Relaxed structures from a DFT study of the aqueous oxidation of the Si-Ge bond of SiH2(OH)-GeH3 (a cluster model of SiGe) by peracetic acid; 3 further explicit waters

They can include metastable forms and fragments. Learned potentials proposed many of the starting structures.

The reactants' complex (2 C, 1 Ge, 16 H, 7 O and 1 Si atoms, singlet), relaxed in B3LYP-D4 in a continuum of water:
27
pbc="F F F"
O 1.082 -0.094 2.012
Si 0.422 1.231 2.772
Ge -0.784 2.645 1.266
O 0.062 -2.509 1.914
O 0.458 -2.795 0.569
C -0.338 -2.22 -0.361
C 0.128 -2.557 -1.743
O -1.284 -1.514 -0.075
O 0.478 1.386 -2.148
O -2.048 0.298 -2.05
O 2.128 0.156 -0.378
H -0.446 1.034 -2.121
H -0.481 0.688 3.816
H 1.49 2.021 3.443
H 0.158 3.306 0.238
H -1.868 1.867 0.495
H -1.475 3.774 2.063
H 0.445 -1.583 2.045
H 0.922 -3.314 -1.737
H 0.504 -1.632 -2.206
H -0.735 -2.907 -2.328
H 0.406 2.295 -1.821
H 1.486 0.012 1.093
H -1.89 -0.379 -1.355
H -2.641 0.942 -1.633
H 2.324 -0.722 -0.739
H 1.501 0.572 -1.029

The products' complex (2 C, 1 Ge, 16 H, 7 O and 1 Si atoms, singlet), relaxed in B3LYP-D4 in a continuum of water:
27
pbc="F F F"
O -1.976 2.124 0.556
Si -0.815 1.872 1.685
Ge 0.926 -0.717 2.364
O -0.549 0.263 1.891
O 1.228 0.666 -1.552
C 1.691 -0.463 -1.379
C 3.163 -0.724 -1.239
O 0.949 -1.547 -1.32
O -1.611 -1.305 -1.585
O -2.51 -1.461 0.995
O -1.335 1.419 -1.962
H -1.77 1.911 -0.393
H -1.346 2.462 2.934
H 0.466 2.512 1.297
H 1.038 -0.615 3.891
H 0.596 -2.132 1.881
H 2.118 -0.082 1.638
H -1.868 -0.822 1.382
H 3.349 -1.454 -0.439
H 3.528 -1.163 -2.183
H 3.702 0.21 -1.044
H -1.747 -0.367 -1.836
H -0.057 -1.378 -1.43
H -3.379 -1.049 1.119
H -1.998 -1.384 -0.676
H -0.375 1.184 -1.894
H -1.419 2.039 -2.702

An intermediate (2 C, 1 Ge, 16 H, 7 O and 1 Si atoms, singlet), relaxed in B3LYP-D4 in a continuum of water:
27
pbc="F F F"
O 1.056 -1.097 2.685
Si 0.811 -1.066 0.556
Ge -1.366 -0.137 0.906
O 0.922 -0.944 -1.238
O -0.085 -1.784 -1.832
C -0.786 -1.153 -2.799
C -1.843 -2.058 -3.357
O -0.572 -0.008 -3.136
O 1.305 1.403 3.48
O 1.362 2.894 1.205
O 0.808 1.981 -1.336
H 0.375 -1.559 3.201
H 2.019 -0.223 0.649
H 0.934 -2.534 0.68
H -1.275 1.247 1.58
H -2.161 0.031 -0.406
H -2.193 -1.046 1.845
H 0.65 1.048 -1.588
H -2.819 -1.694 -2.998
H -1.706 -3.099 -3.04
H -1.831 -1.985 -4.454
H 0.533 1.72 3.973
H 1.118 -0.165 3.061
H 1.313 1.936 2.643
H 1.159 2.499 0.322
H 2.22 3.331 1.093
H 0.051 2.464 -1.7

An intermediate (2 C, 1 Ge, 16 H, 7 O and 1 Si atoms, singlet), relaxed in B3LYP-D4 in a continuum of water:
27
pbc="F F F"
O 0.955 -1.127 2.602
Si 0.764 -1.137 0.817
Ge -1.437 -0.153 0.882
O 0.889 -0.917 -1.099
O -0.127 -1.698 -1.756
C -0.698 -1.086 -2.805
C -1.786 -1.939 -3.391
O -0.373 0.017 -3.202
O 1.254 1.398 3.259
O 1.511 2.77 1.213
O 0.814 1.861 -1.046
H 0.279 -1.61 3.103
H 1.999 -0.314 0.703
H 0.797 -2.615 0.651
H -1.42 1.214 1.614
H -2.129 0.105 -0.478
H -2.418 -1.033 1.705
H -0.06 2.201 -1.291
H -2.752 -1.485 -3.119
H -1.753 -2.968 -3.013
H -1.698 -1.928 -4.487
H 0.46 1.693 3.734
H 1.115 0.414 3.076
H 1.382 2.137 2.078
H 1.21 2.33 0.318
H 2.456 2.986 1.132
H 0.768 0.884 -1.204

A reactant or product on its own (1 Ge, 6 H, 2 O and 1 Si atoms, singlet), relaxed in B3LYP-D4 in a continuum of water:
10
pbc="F F F"
O -1.715 1.104 -0.778
Si -0.185 1.353 -0.193
O 0.752 0.021 -0.266
Ge 0.723 -1.613 0.548
H -1.829 0.933 -1.726
H -0.413 1.771 1.207
H 0.499 2.398 -0.987
H -0.137 -1.464 1.813
H 2.193 -1.918 0.856
H 0.113 -2.584 -0.472
